Relaxed structures from a DFT study of the reaction BH3* + Cl* → BH2* + HCl* on Mo(110) precovered with 5.3 Cl per nm²

They can include metastable forms and reference structures, such as a clean host or a free molecule. Learned potentials proposed many of the starting structures, and made any amorphous part.

A slab (Cl6Mo64), relaxed in rev-vdW-DF2 with the first 32 atoms held:
70
Lattice="10.9074 0 0 -3.6358 10.2836 0 0 0 25" pbc="T T F"
Mo 0 0 6
Mo 2.727 0 6
Mo 5.454 0 6
Mo 8.181 0 6
Mo -0.909 2.571 6
Mo 1.818 2.571 6
Mo 4.545 2.571 6
Mo 7.272 2.571 6
Mo -1.818 5.142 6
Mo 0.909 5.142 6
Mo 3.636 5.142 6
Mo 6.363 5.142 6
Mo -2.727 7.713 6
Mo 0 7.713 6
Mo 2.727 7.713 6
Mo 5.454 7.713 6
Mo 0.909 1.285 8.226
Mo 3.636 1.285 8.226
Mo 6.363 1.285 8.226
Mo 9.089 1.285 8.226
Mo 0 3.856 8.226
Mo 2.727 3.856 8.226
Mo 5.454 3.856 8.226
Mo 8.181 3.856 8.226
Mo -0.909 6.427 8.226
Mo 1.818 6.427 8.226
Mo 4.545 6.427 8.226
Mo 7.272 6.427 8.226
Mo -1.818 8.998 8.226
Mo 0.909 8.998 8.226
Mo 3.636 8.998 8.226
Mo 6.363 8.998 8.226
Mo 5.464 0.012 10.445
Mo 1.814 2.567 10.449
Mo -2.722 7.73 10.429
Mo 5.466 7.715 10.432
Mo 7.252 10.281 10.448
Mo 2.728 0.008 10.464
Mo -0.908 2.573 10.47
Mo 4.516 2.568 10.453
Mo 7.288 2.562 10.502
Mo 6.367 5.138 10.473
Mo 9.071 5.134 10.465
Mo 0.929 5.152 10.467
Mo 3.632 5.15 10.473
Mo 0.012 7.708 10.463
Mo 2.723 7.694 10.476
Mo 4.546 10.276 10.464
Mo 3.717 1.21 12.644
Mo 0.936 1.268 12.618
Mo 6.273 1.327 12.632
Mo 5.528 3.806 12.599
Mo -0.024 3.853 12.579
Mo 7.249 6.439 12.632
Mo -0.929 6.468 12.579
Mo 4.492 6.506 12.624
Mo 6.421 8.946 12.601
Mo -1.884 9.014 12.586
Mo 0.855 9.011 12.601
Mo 3.715 8.981 12.598
Mo 9.168 1.244 12.701
Mo 2.685 3.856 12.684
Mo 8.191 3.873 12.699
Mo 1.798 6.41 12.7
Cl 7.51 0.325 14.534
Cl 2.41 2.047 14.566
Cl 9.619 2.981 14.591
Cl 6.798 4.888 14.578
Cl 3.22 5.52 14.596
Cl 0.394 7.429 14.563
